Relaxed surfaces of Na2Mo3Se4 (P-1)

Miller indices refer to the conventional cell with roughly a = 7.5 Å, b = 7.2 Å, c = 7.3 Å, alpha = 97.0°, beta = 97.0°, gamma = 89.0°. A slab's termination, or an adsorbate's site, needn't be the most stable one. Unless it was free, the lattice is the bulk crystal's, which may come from another functional.

A (001) slab (12 Mo, 8 Na and 16 Se atoms), relaxed in r2SCAN with the first 14 atoms held:
36
Lattice="7.1158 0 0 -0.0157 7.4399 0 0 0 29.0512" pbc="T T F"
Se 1.421 1.492 11.805
Se 0.333 5.115 12.261
Na 6.109 0.123 12.65
Mo 2.499 3.743 12.711
Se 4.701 2.46 13.116
Se 3.663 5.922 13.578
Na 2.593 0.853 14.526
Na 6.143 4.573 14.526
Se 1.508 3.224 15.473
Se 0.47 6.687 15.935
Mo 2.672 5.403 16.34
Na 6.193 1.583 16.401
Se 4.838 4.031 16.79
Se 3.765 0.214 17.246
Na 3.463 0.022 7.709
Se 2.446 2.47 8.348
Se 1.399 5.822 8.827
Na 0.105 0.799 9.314
Mo 3.588 4.557 9.296
Se 5.784 3.233 9.503
Se 4.734 6.79 10.134
Mo 1.349 3.725 10.339
Mo 3.612 2.386 10.717
Mo 2.511 5.945 11.207
Mo 4.771 4.564 11.579
Mo 0.407 4.565 17.472
Mo 2.658 3.201 17.834
Mo 1.563 6.766 18.337
Mo 3.809 5.416 18.709
Se 0.473 2.354 18.934
Se 6.497 5.93 19.534
Na 5.119 0.96 19.702
Mo 1.591 4.571 19.763
Se 3.728 3.277 20.226
Se 2.687 6.736 20.699
Na 4.899 5.249 21.764

A (001) slab (24 Mo, 16 Na and 32 Se atoms), relaxed in r2SCAN:
72
Lattice="10.2842 0 0 0.4586 10.2956 0 0 0 29.0512" pbc="T T F"
Na 8.393 7.85 7.31
Na 7.783 2.738 7.79
Se 8.897 5.191 8.286
Se 3.895 10.131 8.404
Se 5.167 2.967 8.79
Se 10.629 8.265 8.894
Mo 5.735 0.512 9.289
Na 0.712 0.575 9.273
Mo 0.928 5.823 9.3
Na 5.895 5.59 9.382
Se 1.471 3.298 9.471
Se 6.752 8.29 9.551
Se 8.162 1.215 10.103
Se 3.279 6.545 10.167
Mo 3.621 1.578 10.325
Mo 9.031 6.807 10.368
Mo 9.643 4.259 10.684
Mo 4.636 9.305 10.732
Mo 6.03 2.261 11.183
Mo 1.137 7.505 11.271
Mo 1.72 4.92 11.573
Mo 7.041 9.983 11.587
Se 2.049 0.027 11.829
Se 7.471 5.169 11.789
Se 3.941 3.304 12.228
Se 9.292 8.464 12.319
Na 9.661 0.841 12.627
Mo 4.425 0.783 12.714
Mo 9.821 5.948 12.722
Na 4.791 5.953 12.694
Se 10.429 3.461 13.043
Se 5.467 8.597 13.126
Se 6.809 1.43 13.574
Se 1.909 6.595 13.616
Na 2.661 3.832 14.494
Na 7.799 3.844 14.497
Na 2.847 9.025 14.554
Na 7.984 9.038 14.557
Se 8.737 6.274 15.435
Se 3.377 1.144 15.477
Se 5.178 4.273 15.926
Se 10.5 9.409 16.008
Mo 5.762 1.791 16.337
Mo 0.824 6.921 16.329
Na 0.525 1.733 16.425
Na 5.854 6.916 16.357
Se 1.353 4.406 16.732
Se 6.704 9.566 16.823
Se 8.137 2.547 17.222
Se 3.174 7.701 17.263
Mo 3.605 2.887 17.464
Mo 8.925 7.949 17.479
Mo 9.508 5.364 17.78
Mo 4.156 0.313 17.868
Mo 6.009 3.564 18.319
Mo 1.002 8.61 18.367
Mo 6.565 0.996 18.726
Mo 1.614 6.062 18.683
Se 2.024 1.359 18.948
Se 7.366 6.325 18.884
Se 3.893 4.58 19.5
Se 9.174 9.572 19.58
Na 4.75 7.28 19.669
Na 9.475 1.999 19.778
Mo 4.451 2.062 19.762
Mo 9.717 7.047 19.751
Se 10.3 4.604 20.157
Se 5.478 9.903 20.261
Se 6.75 2.739 20.647
Se 1.748 7.678 20.765
Na 2.862 10.131 21.261
Na 2.252 5.02 21.741

A (001) slab (12 Mo, 8 Na and 16 Se atoms), relaxed in r2SCAN with the first 13 atoms held:
36
Lattice="7.1158 0 0 -0.0157 7.4399 0 0 0 28.1041" pbc="T T F"
Mo 4.759 4.573 11.588
Se 1.421 1.492 11.805
Se 0.333 5.115 12.261
Na 6.109 0.123 12.65
Mo 2.499 3.743 12.711
Se 4.701 2.46 13.116
Se 3.663 5.922 13.578
Na 2.593 0.853 14.526
Na 6.143 4.573 14.526
Se 1.508 3.224 15.473
Se 0.47 6.687 15.935
Mo 2.672 5.403 16.34
Na 6.193 1.583 16.401
Na 0.054 4.022 7.255
Na 3.555 0.001 7.673
Se 2.424 2.468 8.291
Se 1.415 5.874 8.817
Mo 3.599 4.574 9.27
Na 0.094 0.765 9.394
Se 5.789 3.192 9.537
Se 4.729 6.803 10.157
Mo 1.356 3.732 10.346
Mo 3.599 2.386 10.717
Mo 2.515 5.945 11.222
Se 4.837 4.03 16.775
Se 3.755 0.206 17.264
Mo 0.402 4.56 17.471
Mo 2.672 3.186 17.839
Mo 1.541 6.757 18.343
Mo 3.802 5.418 18.724
Se 0.475 2.34 18.93
Se 6.505 5.855 19.53
Mo 1.588 4.546 19.782
Na 5.13 0.871 20.045
Se 3.742 3.31 20.183
Se 2.651 6.699 20.655

A (11-1) slab (18 Mo, 12 Na and 24 Se atoms), relaxed in r2SCAN:
54
Lattice="9.4444 0 0 4.1479 8.8154 0 0 0 29.7561" pbc="T T F"
Se 3.637 3.792 7.51
Se 6.807 2.314 8.45
Mo 4.336 1.793 8.963
Na 11.995 8.521 9.258
Se 1.858 1.228 9.36
Mo 5.244 4.121 9.464
Mo 2.813 3.584 9.912
Na 9.075 2.975 10.053
Na 6.432 7.299 10.247
Se 3.676 6.026 10.443
Se 9.177 8.544 10.361
Mo 5.997 2.114 10.969
Na 10.289 6.07 11.341
Mo 3.44 1.543 11.432
Se 6.955 4.538 11.353
Se 8.342 0.972 11.906
Mo 4.401 4.01 11.96
Se 1.842 3.399 12.326
Se 6.23 8.31 12.922
Mo 3.694 7.751 13.334
Se 5.102 2.009 13.384
Se 10.64 7.197 13.839
Mo 9.937 1.33 13.935
Na 7.264 5.58 13.882
Mo 7.422 0.761 14.361
Se 4.395 5.64 14.677
Na 11.1 4.395 14.878
Na 8.452 8.803 14.878
Se 8.36 3.15 15.08
Mo 5.333 8.03 15.395
Mo 12.262 7.461 15.821
Se 2.116 1.593 15.917
Na 5.491 3.21 15.874
Mo 9.061 1.039 16.422
Se 7.653 6.782 16.372
Se 6.525 0.48 16.834
Se 10.913 5.392 17.43
Mo 8.354 4.78 17.796
Se 4.413 7.819 17.85
Mo 9.315 7.248 18.324
Na 2.466 2.72 18.415
Se 5.8 4.252 18.403
Mo 6.758 6.677 18.788
Se 9.08 2.764 19.314
Se 3.579 0.247 19.395
Na 6.324 1.491 19.509
Na 3.681 5.815 19.703
Mo 9.942 5.206 19.844
Mo 7.511 4.67 20.292
Se 10.897 7.563 20.396
Na 0.761 0.269 20.498
Mo 8.42 6.997 20.793
Se 5.948 6.477 21.306
Se 9.118 4.999 22.246

A (010) slab (24 Mo, 16 Na and 32 Se atoms), relaxed in r2SCAN:
72
Lattice="7.4399 0 0 1.7103 14.3609 0 0 0 28.9231" pbc="T T F"
Na 3.617 0.153 7.698
Na 8.491 12.113 7.873
Na 7.545 5.484 7.951
Se 3.217 2.734 8.242
Se 4.106 9.55 8.407
Se 3.342 13.061 8.973
Se 2.519 6.12 9.064
Se 6.762 3.142 9.318
Mo 4.572 4.625 9.254
Mo 5.438 11.54 9.252
Se 7.617 10.065 9.429
Se 6.822 13.677 9.954
Se 5.923 6.664 10.059
Mo 2.386 3.864 10.4
Mo 3.253 10.878 10.43
Mo 4.542 2.378 10.52
Mo 5.394 9.384 10.643
Na 7.476 0.581 10.753
Na 8.318 7.657 10.982
Mo 4.621 13.022 11.247
Mo 3.749 5.95 11.332
Mo 5.951 4.428 11.45
Mo 6.816 11.495 11.456
Se 2.393 1.594 11.786
Se 3.217 8.737 11.956
Se 2.369 12.299 12.431
Se 1.502 5.14 12.486
Se 5.841 2.161 12.749
Mo 3.73 3.698 12.683
Mo 4.585 10.85 12.726
Se 6.687 9.319 12.893
Se 5.131 5.714 13.518
Se 5.994 12.886 13.455
Na 0.728 2.792 14.124
Na 1.583 10.005 14.201
Na 3.733 0.963 14.38
Na 4.592 8.126 14.543
Na 8.453 13.445 14.722
Na 7.597 6.297 14.799
Se 3.194 3.375 15.405
Se 4.041 10.564 15.468
Se 3.349 14.131 16.03
Mo 4.595 5.391 16.24
Se 2.484 6.928 16.174
Mo 5.45 12.6 16.197
Se 6.823 3.949 16.437
Se 7.666 11.151 16.492
Se 5.108 0.352 16.967
Se 5.932 7.495 17.137
Mo 2.374 4.66 17.473
Mo 3.219 11.955 17.467
Mo 4.576 3.139 17.591
Mo 5.414 10.428 17.676
Na 7.446 1.432 17.941
Na 8.289 8.508 18.17
Mo 4.642 14.066 18.28
Mo 3.783 6.711 18.403
Mo 5.939 5.224 18.524
Mo 6.783 12.572 18.493
Se 2.402 2.424 18.864
Se 3.213 9.773 18.969
Se 2.418 13.385 19.494
Se 1.563 5.947 19.605
Mo 3.753 4.464 19.669
Mo 4.598 11.91 19.671
Se 5.806 2.969 19.859
Se 6.693 10.389 19.951
Se 5.93 13.9 20.516
Se 5.108 6.355 20.681
Na 0.78 3.605 20.972
Na 1.545 11.337 21.05
Na 4.708 8.936 21.225

A (100) slab (24 Mo, 16 Na and 32 Se atoms), relaxed in r2SCAN:
72
Lattice="7.2312 0 0 1.8986 14.1045 0 0 0 29.5939" pbc="T T F"
Na 1.761 10.546 7.511
Na 5.22 0.659 7.937
Na 6.816 7.005 8.158
Se 2.828 2.047 8.444
Se 3.898 8.966 8.415
Se 2.973 12.49 9.07
Se 1.95 5.466 9.186
Mo 5.081 11.034 9.392
Mo 4.074 4.046 9.452
Se 6.307 2.689 9.583
Se 7.293 9.606 9.565
Se 6.365 13.118 10.184
Se 5.363 6.089 10.327
Mo 1.849 3.25 10.524
Mo 2.864 10.276 10.493
Mo 4.046 1.808 10.759
Mo 5.028 8.829 10.776
Na 6.791 0.083 10.986
Na 7.712 7.046 11.235
Mo 4.177 12.4 11.407
Mo 3.169 5.339 11.507
Mo 5.359 3.898 11.741
Mo 6.36 10.965 11.674
Se 1.865 1.036 11.904
Se 2.837 8.121 11.945
Se 1.912 11.623 12.513
Se 0.921 4.521 12.614
Mo 4.096 10.166 12.848
Mo 3.106 3.064 12.875
Se 5.324 1.664 13.027
Se 6.306 8.787 13.048
Se 5.359 12.225 13.783
Se 4.347 5.1 13.898
Na 2.007 6.861 14.334
Na 2.931 13.901 14.271
Na 6.786 3.575 14.818
Na 7.815 10.735 14.775
Na 4.439 0.409 15.323
Na 5.363 7.448 15.26
Se 3.023 9.21 15.696
Se 2.011 2.085 15.811
Se 1.064 5.523 16.545
Se 2.046 12.646 16.567
Mo 3.274 4.144 16.746
Mo 4.264 11.246 16.719
Se 6.45 9.788 16.98
Se 5.459 2.686 17.081
Se 4.533 6.189 17.649
Se 5.505 13.274 17.69
Mo 1.01 3.344 17.919
Mo 2.011 10.411 17.853
Mo 4.201 8.971 18.087
Mo 3.194 1.91 18.187
Na 6.889 7.264 18.359
Na 5.912 0.122 18.608
Mo 2.342 5.481 18.818
Mo 3.324 12.502 18.835
Mo 4.506 4.034 19.101
Mo 5.521 11.06 19.07
Se 2.007 8.22 19.267
Se 1.006 1.192 19.41
Se 7.308 4.704 20.029
Se 8.295 11.621 20.011
Mo 3.297 10.264 20.142
Mo 2.289 3.275 20.202
Se 5.42 8.844 20.408
Se 4.397 1.819 20.524
Se 4.543 12.263 21.15
Se 3.472 5.344 21.178
Na 7.785 7.304 21.436
Na 2.15 13.651 21.657
Na 5.609 3.764 22.083
